Relaxed structures: amorphous SiO2/HfO2 with an oxide layer of 75% Li and 25% Bi

Each slab has the added oxide between SiO2 below and HfO2 above. Learned potentials melted, quenched and relaxed it. DFT then relaxed only its middle, for up to 12 steps.

A slab (Bi2Hf24Li6O102Si24), relaxed in r2SCAN:
158
Lattice="10.5 0 0 0 10.5 0 0 0 28" pbc="T T F"
O 6.786 10.088 5.277
O 1.712 0.873 5.405
O 9.535 0.22 5.482
O 4.285 0.281 5.47
O 4.627 8.132 5.536
O 7.779 2.079 5.836
O 3.583 2.873 5.829
O 4.343 5.45 5.784
O 2.183 6.984 5.852
Si 5.308 9.598 5.888
Si 8.001 0.454 6.015
Si 3.167 1.306 6.038
Si 0.483 0.132 6.217
Si 3.774 6.914 6.248
O 9.868 6.897 6.161
O 8.024 4.979 6.428
O 0.832 9.074 6.49
Si 4.42 4.039 6.612
Si 0.841 7.464 6.64
Si 7.532 3.424 6.76
O 5.934 3.531 6.818
Si 8.569 6.41 7.051
O 7.524 7.674 7.293
O 5.565 9.463 7.485
O 7.997 10.326 7.544
O 3.092 1.121 7.643
O 0.487 0.898 7.664
O 3.866 6.94 7.892
Si 7.041 9.083 8.046
O 8.294 2.97 8.112
O 3.903 4.361 8.126
O 1.005 6.893 8.164
Si 1.804 0.98 8.608
O 9.058 6.115 8.561
Si 3.947 5.738 8.999
Si 10.454 6.45 9.342
O 1.905 10.018 9.329
O 5.516 5.99 9.431
O 6.733 8.591 9.542
Si 8.226 2.639 9.693
O 0.507 5.059 9.95
Bi 3.481 8.642 9.874
O 2.037 1.946 9.964
O 7.712 1.152 10.107
O 2.983 6.338 10.109
O 9.76 2.765 10.246
Si 6.219 7.2 10.306
O 7.295 3.766 10.398
O 10.224 7.489 10.555
O 7.568 6.458 10.761
Si 10.343 4.07 11.013
O 4.094 0.681 11.297
O 8.727 9.459 11.275
Si 2.622 1.411 11.405
Si 7.607 4.995 11.444
O 5.211 7.67 11.441
Si 7.971 0.359 11.532
O 2.589 8.415 11.745
O 9.158 4.748 11.862
Li 3.572 6.667 11.93
Si 9.48 8.144 11.879
O 1.57 0.364 12.151
O 0.844 3.57 12.156
O 6.495 10.461 12.169
Si 5.179 0.842 12.539
Li 0.001 1.605 12.494
O 8.727 1.299 12.573
O 2.923 2.489 12.576
O 3.3 5.018 12.593
Li 4.948 4.178 12.683
O 6.653 4.936 12.711
Si 1.665 9.292 12.68
O 5.629 2.35 12.86
O 0.19 8.735 12.853
Si 2.233 3.944 12.991
O 8.72 7.274 12.957
Li 6.879 7.057 13.354
O 4.584 0.012 13.842
Bi 7.395 2.939 13.979
Li 6.69 9.916 14.12
O 2.312 9.159 14.198
O 1.682 4.267 14.486
Li 9.768 7.081 14.485
Si 3.321 10.28 14.828
O 6.816 8.277 14.867
O 2.499 1.111 15.085
O 6.936 1.101 15.062
O 6.288 4.216 15.353
O 0.602 6.704 16.212
O 3.654 9.601 16.307
O 0.359 2.9 16.445
Hf 1.636 4.743 16.38
O 8.507 6.386 16.523
Hf 7.358 8.172 16.644
O 3.068 6.317 16.67
O 8.664 9.912 16.666
O 2.939 3.166 16.775
O 1.002 9.959 16.797
Hf 1.671 1.475 16.866
O 8.079 2.935 16.894
Hf 7.096 4.87 16.943
Hf 1.9 8.123 16.877
Hf 7.259 0.965 16.959
O 6.024 6.758 17.303
O 6.228 9.616 17.588
O 5.437 1.454 17.753
O 0.399 4.758 18.081
Hf 9.791 6.471 18.146
Hf 4.239 3.003 18.248
Hf 9.661 2.995 18.161
O 5.556 4.479 18.184
Hf 4.341 6.268 18.213
Hf 9.929 9.918 18.228
Hf 4.446 10.089 18.163
O 0.34 1.287 18.437
O 0.615 8.077 18.427
O 3.397 8.227 18.534
O 3.063 1.148 18.572
O 8.536 8.158 18.647
O 8.399 1.126 18.709
O 8.427 4.782 18.684
O 3.109 4.72 18.778
O 4.343 2.949 20.328
O 9.593 2.945 20.324
O 4.343 6.448 20.326
O 9.592 6.444 20.324
O 4.343 9.946 20.327
O 9.592 9.944 20.325
O 1.814 2.945 20.523
O 7.065 2.945 20.521
O 1.815 6.447 20.521
O 7.064 6.445 20.52
O 1.815 9.947 20.522
O 7.063 9.945 20.52
Hf 2.927 1.196 20.811
Hf 8.177 1.195 20.806
Hf 2.927 4.698 20.811
Hf 8.178 4.695 20.807
Hf 2.928 8.197 20.809
Hf 8.177 8.196 20.807
Hf 0.34 2.945 21.91
Hf 5.592 2.945 21.912
Hf 0.34 6.444 21.91
Hf 5.591 6.444 21.91
Hf 0.341 9.944 21.911
Hf 5.591 9.944 21.911
O 1.485 1.194 22.334
O 4.293 1.198 22.285
O 6.736 1.195 22.333
O 9.543 1.198 22.282
O 1.484 4.695 22.332
O 4.293 4.702 22.286
O 6.736 4.694 22.332
O 9.543 4.697 22.283
O 1.485 8.195 22.334
O 4.294 8.198 22.285
O 6.737 8.194 22.33
O 9.543 8.196 22.282

A slab (Bi2Hf24Li6O102Si24), relaxed in r2SCAN:
158
Lattice="10.5 0 0 0 10.5 0 0 0 28" pbc="T T F"
O 10.209 9.089 5.322
O 7.659 10.104 5.312
O 9.969 1.146 5.409
O 5.818 1.536 5.427
O 5.078 9.391 5.387
O 4.571 6.675 5.503
O 2.568 8.235 5.522
O 1.618 2.688 5.672
Si 9.177 10.267 5.842
Si 6.171 0 5.888
O 4.926 4.071 5.874
O 2.42 5.132 5.913
Si 4.148 8.184 5.976
Si 1.2 8.951 6.036
O 1.77 10.483 6.048
O 7.561 3.459 6.061
Si 0.911 1.338 6.178
Si 6.017 2.934 6.266
Si 4.015 5.354 6.291
Si 1.333 4.062 6.507
O 10.188 4.301 6.514
Si 8.727 3.839 7.151
O 0.701 8.116 7.34
O 6.209 0.022 7.518
O 9.097 10.41 7.482
O 4.386 8.223 7.599
O 0.667 1.459 7.778
O 5.759 2.565 7.837
O 4.184 5.686 7.9
O 1.819 3.884 8.028
O 8.077 5.046 8.012
O 8.884 2.545 8.124
Si 9.695 1.157 8.368
Li 7.509 9.118 8.435
Si 5.887 1.155 8.628
Si 4.749 7.035 8.659
O 6.361 6.863 8.869
Si 0.97 7.788 8.875
O 1.484 6.288 9.056
Si 7.396 5.655 9.37
O 2.045 8.861 9.428
O 4.58 0.79 9.457
Si 1.519 4.67 9.456
O 10.026 8.119 9.458
O 7.134 1.013 9.641
O 9.627 0.679 9.911
O 4.093 7.418 10.098
O 6.701 4.499 10.232
O 0.294 4.275 10.342
O 2.923 4.399 10.262
O 8.34 6.474 10.396
O 7.947 9.149 10.374
Si 8.207 0.272 10.606
Si 9.006 7.902 10.658
Si 2.956 8.447 10.706
Si 4.205 0.725 11.056
O 3.081 1.86 11.259
O 3.655 9.741 11.343
Si 3.295 3.458 11.499
O 4.827 3.689 11.849
Si 6.338 4.235 11.821
O 1.933 7.842 11.795
O 5.5 0.934 11.973
O 9.744 8.074 12.059
O 8.068 0.595 12.153
Li 0.569 4.577 12.162
O 7.189 2.975 12.394
O 6.46 5.557 12.692
Si 6.805 1.445 12.828
O 2.437 3.884 12.806
Si 0.647 7.657 12.804
O 0.658 6.114 13.262
O 0.743 8.383 14.229
O 6.645 1.184 14.372
Si 2.739 3.637 14.416
Bi 5.684 5.945 14.686
O 2.761 2.097 14.826
O 4.014 4.522 15.008
O 1.473 4.422 15.125
Hf 1.391 6.514 15.228
O 3.072 7.614 15.308
O 6.856 4.459 15.42
Li 6.247 2.683 15.501
Li 1.12 9.696 15.464
Li 6.324 10.293 15.545
Li 1.135 2.614 15.766
O 10.411 6.812 16.609
Bi 8.623 4.468 16.739
O 4.88 9.842 16.831
O 10.206 2.432 16.88
O 10.17 9.821 16.938
O 7.568 2.459 17.011
O 4.878 2.735 16.979
O 4.879 6.266 16.991
O 7.651 6.604 16.982
O 7.615 9.785 16.994
O 2.334 9.889 16.958
O 2.333 6.106 17.115
Hf 3.649 8.098 17.167
Hf 3.623 1.076 17.331
O 2.372 2.804 17.272
Hf 3.697 4.493 17.387
Hf 8.954 8.132 17.414
Hf 8.96 0.965 17.487
O 10.379 4.603 18.537
Hf 6.292 6.31 18.518
Hf 0.895 2.842 18.602
Hf 6.253 2.755 18.555
Hf 0.973 6.268 18.586
Hf 1.053 9.794 18.577
Hf 6.222 9.774 18.552
O 5.147 8.059 18.695
O 5.088 0.998 18.777
O 5.12 4.522 18.804
O 7.608 4.522 18.8
O 10.34 8.041 18.873
O 2.41 8.076 18.893
O 2.423 0.949 19.006
O 10.349 0.996 18.955
O 7.668 8.093 19.04
O 7.636 0.982 19.061
O 2.399 4.565 19.07
O 1.261 2.78 20.675
O 6.512 2.782 20.679
O 1.266 6.283 20.677
O 6.515 6.281 20.678
O 1.264 9.785 20.678
O 6.515 9.783 20.679
O 3.79 2.782 20.877
O 9.04 2.781 20.874
O 3.793 6.28 20.875
O 9.043 6.281 20.872
O 3.793 9.782 20.875
O 9.041 9.782 20.881
Hf 2.679 1.03 21.16
Hf 7.929 1.031 21.164
Hf 2.679 4.531 21.162
Hf 7.928 4.531 21.161
Hf 2.681 8.031 21.161
Hf 7.93 8.031 21.163
Hf 0.016 2.78 22.262
Hf 5.264 2.781 22.266
Hf 0.015 6.28 22.263
Hf 5.267 6.28 22.265
Hf 0.019 9.78 22.266
Hf 5.266 9.781 22.264
O 1.314 1.032 22.634
O 6.563 1.033 22.637
O 1.311 4.531 22.632
O 6.562 4.53 22.635
O 1.313 8.033 22.633
O 6.563 8.029 22.635
O 4.121 1.032 22.688
O 9.373 1.033 22.69
O 4.12 4.532 22.69
O 9.371 4.531 22.685
O 4.123 8.032 22.687
O 9.372 8.028 22.689

A slab (Bi2Hf24Li6O102Si24), relaxed in r2SCAN:
158
Lattice="10.5 0 0 0 10.5 0 0 0 28" pbc="T T F"
O 7.376 3.233 5.011
O 6.539 0.26 5.419
Si 7.037 1.801 5.796
O 9.09 5.178 5.911
O 6.461 5.6 5.965
Si 7.638 4.477 6.052
O 8.537 1.467 6.324
O 4.227 7.091 6.425
O 10.352 9.984 6.38
O 5.668 2.308 6.536
O 6.605 8.215 6.483
O 0.634 2.072 6.604
O 10.481 7.232 6.639
Si 6.073 9.755 6.635
Si 5.798 6.813 6.794
O 4.453 9.65 6.772
Si 9.944 0.983 6.91
O 2.06 8.692 6.906
O 3.15 3.108 7.001
O 0.946 4.693 7.013
Si 10.15 5.696 7.036
Si 3.575 8.362 7.242
Si 0.469 8.68 7.156
Si 1.544 3.213 7.342
O 7.687 3.846 7.55
Si 4.573 2.698 7.662
O 6.627 10.364 8.051
O 5.784 6.479 8.401
O 9.738 0.863 8.511
O 9.519 5.755 8.53
O 4.537 1.378 8.618
O 5.279 3.87 8.576
O 0.088 8.867 8.738
O 3.736 7.984 8.831
O 1.504 2.949 8.93
Si 6.876 3.673 8.934
Si 5.978 0.838 9.183
O 7.004 2.102 9.397
Si 0.03 10.343 9.501
Si 4.906 7.156 9.604
O 1.488 0.494 9.78
O 7.578 4.64 10.008
Si 8.897 5.579 9.984
Si 1.712 2.04 10.264
O 5.814 8.149 10.436
O 4.224 6.006 10.504
O 5.886 0.051 10.6
O 8.591 6.991 10.676
O 10.141 4.952 10.818
O 3.183 2.028 10.92
O 9.848 10.371 10.959
Li 0.704 6.746 11.236
O 0.586 2.551 11.356
Si 5.879 9.217 11.741
O 5.621 3 11.77
Si 3.493 5.809 11.941
Si 4.048 2.854 12.035
Si 10.239 3.801 11.989
O 3.129 4.223 12.1
Bi 7.334 1.4 12.153
O 2.224 6.732 12.164
Si 8.522 7.582 12.208
O 7.381 8.704 12.274
O 8.707 3.38 12.397
O 9.944 8.376 12.402
O 4.701 8.463 12.61
Si 10.087 10.007 12.557
O 5.831 0.022 12.995
O 4.632 5.944 13.131
O 0.464 4.53 13.213
O 8.591 6.343 13.261
O 1.064 10.173 13.31
O 9.057 0.416 13.363
O 3.815 2.235 13.534
Li 1.901 7.995 13.579
Bi 7.264 4.244 13.808
Si 4.809 7.4 13.816
Li 2.08 3.655 13.863
O 6.782 2.097 14.228
Hf 4.96 1.025 14.633
O 1.098 2.024 14.591
Si 1.502 0.45 14.708
Hf 10.19 5.849 14.705
O 6.177 7.322 14.687
O 3.5 7.746 14.722
O 0.336 7.737 14.772
O 3.07 0.057 15.059
Li 8.349 0.748 15.095
O 8.9 4.18 15.116
O 8.405 9.389 15.54
O 0.936 4.74 15.776
Hf 0.017 3.029 15.984
O 5.39 9.717 16.113
O 0.744 10.384 16.078
Hf 6.817 8.425 16.23
O 9.233 6.582 16.43
Hf 10.018 8.61 16.356
O 4.933 1.845 16.487
Hf 3.571 8.7 16.477
O 8.953 1.766 16.68
O 1.796 7.614 16.92
O 4.98 7.383 17.207
O 1.231 2.465 17.445
O 8.068 8.166 17.865
O 4.806 4.136 18.106
O 9.007 4.187 18.096
O 2.761 9.62 18.171
Hf 1.33 0.645 18.251
Hf 4.846 2.207 18.325
Hf 8.68 6.17 18.351
O 0.086 9.382 18.357
Hf 8.562 2.33 18.473
Hf 4.912 5.983 18.664
Hf 1.552 7.985 18.774
O 3.078 1.647 19.126
O 6.7 1.763 19.051
O 10.193 1.447 19.242
Li 1.646 3.459 19.177
O 6.79 6.307 19.161
O 3.165 6.74 19.233
O 10.358 6.796 19.179
Li 8.792 9.225 19.301
O 1.485 0.022 20.822
O 4.994 0.023 20.82
O 8.484 0.024 20.822
O 1.491 5.27 20.825
O 4.985 5.271 20.824
O 8.488 5.276 20.819
O 1.487 2.546 21.022
O 4.99 2.547 21.016
O 8.488 2.552 21.007
O 1.49 7.796 21.017
O 4.988 7.798 21.014
O 8.487 7.799 21.015
Hf 3.237 1.434 21.305
Hf 6.74 1.431 21.304
Hf 10.235 1.434 21.306
Hf 3.238 6.681 21.31
Hf 6.737 6.683 21.305
Hf 10.237 6.685 21.305
Hf 1.488 4.019 22.409
Hf 4.989 4.016 22.407
Hf 8.488 4.018 22.401
Hf 1.488 9.268 22.405
Hf 4.989 9.268 22.405
Hf 8.487 9.268 22.406
O 3.238 0.061 22.774
O 6.737 0.06 22.78
O 10.232 0.061 22.777
O 3.239 2.869 22.833
O 6.742 2.867 22.83
O 10.233 2.87 22.832
O 3.237 5.309 22.784
O 6.736 5.308 22.775
O 10.236 5.311 22.776
O 3.239 8.12 22.833
O 6.736 8.117 22.832
O 10.237 8.12 22.831

A slab (Bi2Hf24Li6O102Si24), relaxed in r2SCAN:
158
Lattice="10.5 0 0 0 10.5 0 0 0 28" pbc="T T F"
O 6.931 1.698 5.159
O 6.355 4.455 5.389
O 7.755 9.486 5.383
O 8.863 3.273 5.508
O 6.727 7.056 5.658
O 9.401 7.14 5.746
Si 7.271 3.165 5.803
Si 6.895 0.259 5.961
O 0.881 2.665 5.996
Si 8.002 7.991 6.045
O 5.298 10.439 5.963
O 4.234 6.1 6.073
Si 5.842 5.8 6.204
O 1.516 6.285 6.212
O 3.029 1.208 6.581
Si 10.006 3.238 6.645
O 3.01 3.944 6.604
Si 2.876 5.554 6.797
Si 10.464 6.344 6.752
Si 2.219 2.569 6.915
O 10.113 4.796 7.091
Si 4.367 0.51 7.167
O 7.133 3.147 7.416
O 7.339 0.576 7.519
O 8.03 8.326 7.63
O 6.109 5.636 7.791
O 9.803 2.257 7.964
O 5.075 1.674 8.069
O 4.183 9.731 8.129
O 10.271 7.116 8.176
Si 6.678 1.872 8.286
O 2.779 5.827 8.397
O 1.797 2.549 8.495
Si 8.895 7.682 8.835
Li 7.664 9.903 8.936
Si 0.426 2.011 9.164
Si 6.144 6.386 9.212
O 5.441 7.83 9.239
O 0.342 0.409 9.349
O 7.772 6.646 9.527
Si 4.784 9.277 9.572
O 7.165 1.926 9.806
O 9.099 8.969 9.778
Si 3.376 5.563 9.929
O 6.091 10.191 9.923
O 5.07 5.442 10.041
Si 10.387 9.796 10.436
O 2.788 4.187 10.547
O 0.474 2.765 10.581
O 0.984 8.676 10.633
O 3.808 9.418 10.808
Si 6.312 1.018 10.938
O 3.002 6.737 10.917
O 5.004 1.741 11.375
Si 1.596 3.526 11.543
O 9.871 0.032 11.738
Li 4.454 3.482 11.726
O 7.332 0.408 12.017
Bi 2.462 8.349 12.03
O 0.708 4.729 12.184
Li 3.583 1.242 12.476
O 2.414 2.69 12.607
Si 8.724 0.409 12.851
O 5.613 4.46 13.098
Bi 5.712 6.577 13.38
O 9.075 1.797 13.584
Si 0.305 5.384 13.594
O 0.677 6.991 13.563
O 9.25 5.11 13.942
O 6.014 1.903 14.037
O 3.63 0.203 14.071
O 3.78 6.765 14.11
O 8.865 9.88 14.084
Si 5.744 3.46 14.407
Li 10.158 8.57 14.401
O 0.945 10.305 14.653
O 1.409 4.955 14.777
O 7.177 6.484 14.91
O 4.305 3.519 15.162
Si 8.159 5.192 15.183
Hf 2.069 6.961 15.194
Si 2.451 10.372 15.15
Hf 5.306 0.6 15.316
Hf 9.782 0.99 15.286
O 7.068 3.951 15.254
O 0.579 2.428 15.381
O 6.424 9.54 15.472
Hf 2.34 3.215 15.582
O 2.921 8.87 15.668
O 0.479 7.92 16.075
O 2.762 1.075 16.269
O 9.037 5.139 16.52
O 5.745 1.748 16.833
O 8.819 1.908 16.826
O 2.483 6.433 17.033
O 5.259 7.171 17.12
O 8.65 7.75 17.067
Li 7.24 3.134 17.221
Li 10.295 3.586 17.197
Hf 6.764 8.526 17.196
O 9.961 10.048 17.277
Si 10.14 8.412 17.364
O 2.001 3.473 17.466
Hf 3.449 8.388 17.653
O 4.93 9.722 17.689
O 2.182 9.768 18.256
Hf 2.06 1.201 18.417
O 7.177 4.805 18.36
Hf 8.873 5.965 18.439
O 7.339 10.084 18.383
Hf 8.906 0.897 18.536
Hf 5.648 0.901 18.609
O 0.098 4.94 18.679
Hf 2.133 5.282 18.679
Hf 5.509 5.823 18.662
O 3.977 4.597 18.81
O 10.48 7.666 18.782
O 0.224 1.82 19.007
O 3.809 1.771 19.063
O 7.271 2.059 19.084
O 7.121 7.304 19.059
O 3.637 7.186 19.18
O 8.969 0.85 20.704
O 1.971 0.856 20.707
O 5.473 0.856 20.707
O 1.965 6.104 20.705
O 5.471 6.107 20.702
O 8.974 6.1 20.703
O 1.971 3.381 20.896
O 5.471 3.382 20.893
O 8.97 3.376 20.899
O 1.971 8.631 20.896
O 5.47 8.633 20.894
O 8.972 8.627 20.896
Hf 0.221 2.262 21.188
Hf 3.72 2.265 21.188
Hf 7.219 2.263 21.189
Hf 0.22 7.511 21.189
Hf 3.719 7.516 21.186
Hf 7.22 7.514 21.184
Hf 1.97 4.848 22.287
Hf 5.471 4.849 22.284
Hf 8.971 4.848 22.288
Hf 1.971 10.098 22.289
Hf 5.472 10.099 22.287
Hf 8.971 10.096 22.287
O 0.218 0.888 22.659
O 3.721 0.89 22.659
O 7.221 0.89 22.663
O 0.222 3.697 22.714
O 3.721 3.699 22.713
O 7.218 3.7 22.714
O 0.218 6.138 22.664
O 3.719 6.14 22.655
O 7.22 6.141 22.655
O 0.221 8.947 22.715
O 3.722 8.948 22.715
O 7.22 8.948 22.711

A slab (Bi2Hf24Li6O102Si24), relaxed in r2SCAN:
158
Lattice="10.5 0 0 0 10.5 0 0 0 28" pbc="T T F"
O 0.493 5.216 5.081
O 2.573 7.153 5.269
O 10.473 7.84 5.524
O 10.097 2.412 5.684
Si 1.056 6.641 5.706
O 5.292 7.533 5.788
O 3.752 9.564 5.821
O 7.954 8.522 5.934
Si 0.107 3.94 6.073
O 7.368 5.939 6.148
Si 3.743 7.962 6.121
O 5.491 1.182 6.287
Si 6.806 7.455 6.404
O 10.063 10.273 6.411
Si 9.496 8.738 6.476
O 2.925 1.389 6.56
Si 4.159 0.345 6.713
O 8.011 1.134 6.821
Si 9.605 1.288 6.793
O 1.523 3.655 6.777
O 6.892 3.44 6.941
O 9.396 4.462 7.01
Si 6.64 1.864 7.218
Si 7.82 4.749 7.174
O 1.114 6.364 7.298
Si 2.595 2.684 7.45
O 3.295 7.754 7.685
O 3.906 3.559 7.769
O 6.683 7.696 8.016
O 9.544 8.254 8.037
O 5.128 5.672 8.237
O 4.412 10.347 8.249
O 10.08 1.79 8.287
Si 2.109 6.927 8.43
O 7.615 5.301 8.692
O 6.284 1.548 8.784
O 2.072 2.208 8.886
Si 4.027 4.717 8.89
Si 6.416 6.373 8.9
O 2.709 5.613 9.167
O 1.278 7.895 9.408
Si 5.274 0.458 9.483
Si 0.599 2.119 9.501
Si 10.114 7.916 9.539
Li 9.333 4.925 9.725
O 9.584 6.57 10.117
O 0.254 3.542 10.306
O 4.417 4.076 10.317
O 6.154 6.599 10.439
O 6.041 9.828 10.368
O 4.253 1.197 10.5
O 9.68 9.179 10.493
O 0.667 0.972 10.6
Si 0.739 3.947 11.874
Si 3.965 4.205 11.869
O 2.321 4.414 11.946
Si 6.122 6.5 12.049
Si 6.247 9.578 11.986
Si 4.067 1.19 12.109
Si 9.364 9.264 12.075
Si 0.951 0.97 12.193
O 7.828 9.8 12.316
O 10.184 5.055 12.406
O 2.543 0.725 12.488
O 4.885 5.451 12.456
O 7.577 5.963 12.536
O 5.848 8.059 12.465
O 4.293 2.76 12.604
O 5.21 0.166 12.685
O 0.609 2.515 12.684
O 9.555 7.787 12.716
O 10.457 10.316 12.756
Si 9.139 6.234 13.009
Bi 2.286 6.775 14.519
O 9.223 6.081 14.6
O 4.01 7.389 15.317
O 6.746 1.288 15.393
O 0.854 8.022 15.46
O 9.66 1.058 15.57
Bi 9.866 3.067 15.567
O 6.035 4.342 15.691
Li 0.258 9.916 15.718
Hf 5.315 2.513 15.802
O 2.128 5.065 15.774
Li 5.119 5.976 15.766
O 8.76 9.095 16.006
O 3.449 1.723 16.118
Hf 9.611 7.315 16.156
Li 4.756 8.469 16.585
Hf 7.979 0.326 16.661
O 8.541 3.255 17.154
O 0.64 2.91 17.343
O 8.333 6.229 17.38
O 6.362 9.791 17.436
O 0.368 6.327 17.524
O 5.799 6.386 17.471
O 1.105 10.195 17.498
O 5.906 2.75 17.642
Hf 2.209 1.391 17.681
Hf 7.004 4.684 17.68
Hf 1.823 4.814 17.735
Li 7.275 8.007 18.007
Li 2.157 7.906 18.272
O 8.948 0.882 18.421
O 3.016 3.281 18.398
O 3.963 8.492 18.377
O 2.964 6.089 18.61
O 9.075 8.305 18.643
O 3.708 0.85 18.864
Hf 9.749 2.858 19.018
Hf 9.672 6.342 19.139
Hf 4.756 6.681 19.097
Hf 10.359 9.847 19.079
Hf 5.215 9.905 19.075
Hf 4.741 2.691 19.239
O 8.516 4.553 19.294
O 0.581 4.59 19.479
O 5.734 4.648 19.455
O 0.773 1.316 19.57
O 6.086 1.194 19.7
O 6.162 8.146 19.672
O 0.878 8.164 19.66
O 10.089 2.919 21.243
O 10.086 6.418 21.244
O 10.088 9.918 21.247
O 4.838 2.925 21.253
O 4.837 6.421 21.254
O 4.837 9.921 21.251
O 2.119 2.916 21.447
O 7.368 2.917 21.439
O 2.118 6.419 21.449
O 7.364 6.415 21.445
O 7.367 9.917 21.437
O 2.117 9.918 21.451
Hf 1.005 1.167 21.733
Hf 6.252 1.167 21.729
Hf 1.005 4.667 21.729
Hf 6.25 4.665 21.736
Hf 1.004 8.167 21.732
Hf 6.252 8.167 21.731
Hf 3.59 2.917 22.84
Hf 8.84 2.915 22.828
Hf 3.59 6.417 22.841
Hf 8.841 6.414 22.83
Hf 3.591 9.917 22.839
Hf 8.838 9.915 22.829
O 4.888 1.171 23.205
O 10.136 1.17 23.203
O 4.887 4.668 23.215
O 10.136 4.665 23.2
O 4.889 8.17 23.209
O 10.137 8.164 23.203
O 2.445 1.168 23.264
O 7.694 1.165 23.252
O 2.444 4.668 23.26
O 7.695 4.663 23.258
O 2.446 8.168 23.264
O 7.696 8.168 23.253

A slab (Bi2Hf24Li6O102Si24), relaxed in r2SCAN:
158
Lattice="10.5 0 0 0 10.5 0 0 0 28" pbc="T T F"
O 1.396 0.926 5.232
O 4.021 1.155 5.274
O 2.792 8.955 5.279
O 6.609 2.054 5.427
O 0.823 3.657 5.537
Si 2.76 0.124 5.692
O 9.337 1.757 5.679
O 4.261 6.503 5.729
O 4.731 3.863 5.802
Si 0.438 2.083 5.922
Si 5.057 2.26 5.96
O 1.676 6.366 6.127
Si 2.963 7.455 6.11
O 9.622 5.495 6.339
Si 7.914 2.068 6.433
Si 0.707 5.04 6.476
Si 5.08 5.308 6.527
O 6.716 5.609 6.54
O 8.079 3.522 7.137
Si 8.201 5.135 7.109
O 2.84 0.066 7.311
O 0.707 1.94 7.504
O 7.493 1.018 7.623
O 5.08 1.998 7.573
O 3.342 8.028 7.587
O 5.368 9.921 7.886
O 1.086 4.467 7.988
O 4.499 5.243 8.056
Si 3.788 9.513 8.08
Si 6.01 0.874 8.302
O 8.447 5.785 8.566
Si 0.792 3.009 8.707
O 9.565 8.158 9.308
O 9.834 2.946 9.424
Si 4.259 5.535 9.644
Si 9.149 6.636 9.745
O 3.547 9.652 9.662
O 9.37 0.323 9.793
Li 3.833 2.277 9.822
O 1.92 2.661 9.795
O 5.885 1.221 9.865
O 2.712 5.938 9.898
O 0 5.865 10.199
O 5.366 6.59 10.19
Si 9.932 9.382 10.337
O 1.053 9.59 10.414
Si 9.447 1.787 10.489
O 4.473 4.16 10.569
Si 1.437 5.667 10.9
O 8.009 6.652 10.869
Si 2.536 9.997 10.876
O 8.015 2.143 11.146
O 2.758 1.055 11.278
Si 6.58 1.433 11.352
Si 6.498 6.615 11.402
O 0.113 1.833 11.622
Si 1.665 2.434 11.594
O 1.535 4.213 11.618
O 9.283 9.028 11.738
O 1.528 6.834 12.023
O 5.592 2.49 12.108
Si 5.162 4.063 12.093
O 6.352 5.148 12.137
O 6.621 0.092 12.166
O 2.967 9.094 12.164
O 6.274 7.809 12.426
Si 2.634 7.653 12.867
O 3.932 6.788 13.131
O 2.1 2.42 13.187
Li 3.986 1.719 13.341
Li 2.347 4.266 13.388
O 4.262 4.252 13.408
Hf 6.188 9.355 13.662
Bi 9.908 9.277 13.752
O 9.724 7.189 14.096
O 4.703 0.072 14.316
O 2.008 8.036 14.312
O 7.945 9.361 14.529
O 0.996 4.837 14.64
Li 3.05 9.691 14.599
Bi 0.051 2.97 14.741
Hf 4.698 5.85 14.77
Li 8.052 7.268 15.183
O 5.646 7.705 15.229
O 5.963 2.282 15.312
O 6.343 4.953 15.321
O 8.515 3.645 15.391
Hf 0.682 6.757 15.352
Si 6.89 3.492 15.763
O 10.458 8.742 15.977
O 3.445 5.543 16.227
Hf 4.707 0.905 16.293
O 2.91 10.352 16.296
O 7.822 0.772 16.846
O 10.064 5.92 16.8
Si 5.986 8.215 16.811
O 0.301 3.184 16.855
O 5.611 9.752 16.887
O 3.629 2.504 16.96
Li 2.139 3.686 16.966
O 7.595 8.04 16.983
O 0.09 0.479 17.052
Hf 8.912 9.626 17.242
O 1.875 7.436 17.337
Hf 1.484 9.494 17.341
O 7.118 3.49 17.417
Hf 9.079 4.197 17.483
O 5.076 7.403 17.853
Hf 3.564 6.191 18.162
O 5.377 1.361 18.512
Hf 7.411 1.61 18.538
O 10.222 8.554 18.455
Hf 0.169 6.682 18.644
Hf 0.414 1.681 18.656
O 9.139 2.713 18.833
O 4.654 4.634 18.793
Hf 3.903 2.744 18.913
O 1.94 2.855 18.933
O 1.73 0.031 19.053
O 8.706 0.077 19.088
O 9.082 5.419 19.051
O 1.829 5.537 19.064
O 0.103 1.34 20.714
O 3.612 1.34 20.716
O 7.102 1.341 20.717
O 0.107 6.591 20.714
O 3.611 6.589 20.715
O 7.104 6.591 20.715
O 0.107 4.06 20.903
O 3.609 4.059 20.905
O 7.111 4.061 20.907
O 0.103 9.312 20.917
O 3.606 9.311 20.914
O 7.101 9.31 20.916
Hf 1.858 5.174 21.192
Hf 5.359 5.177 21.192
Hf 8.858 5.175 21.193
Hf 1.854 10.422 21.198
Hf 5.354 10.427 21.203
Hf 8.851 10.424 21.2
Hf 0.105 2.588 22.297
Hf 3.607 2.588 22.299
Hf 7.107 2.589 22.301
Hf 0.103 7.834 22.303
Hf 3.605 7.835 22.303
Hf 7.101 7.835 22.304
O 1.855 1.288 22.67
O 5.355 1.292 22.68
O 8.852 1.289 22.673
O 1.856 3.73 22.716
O 5.357 3.735 22.718
O 8.859 3.733 22.723
O 1.854 6.535 22.67
O 5.356 6.537 22.674
O 8.855 6.537 22.672
O 1.854 8.978 22.726
O 5.352 8.982 22.732
O 8.851 8.979 22.728
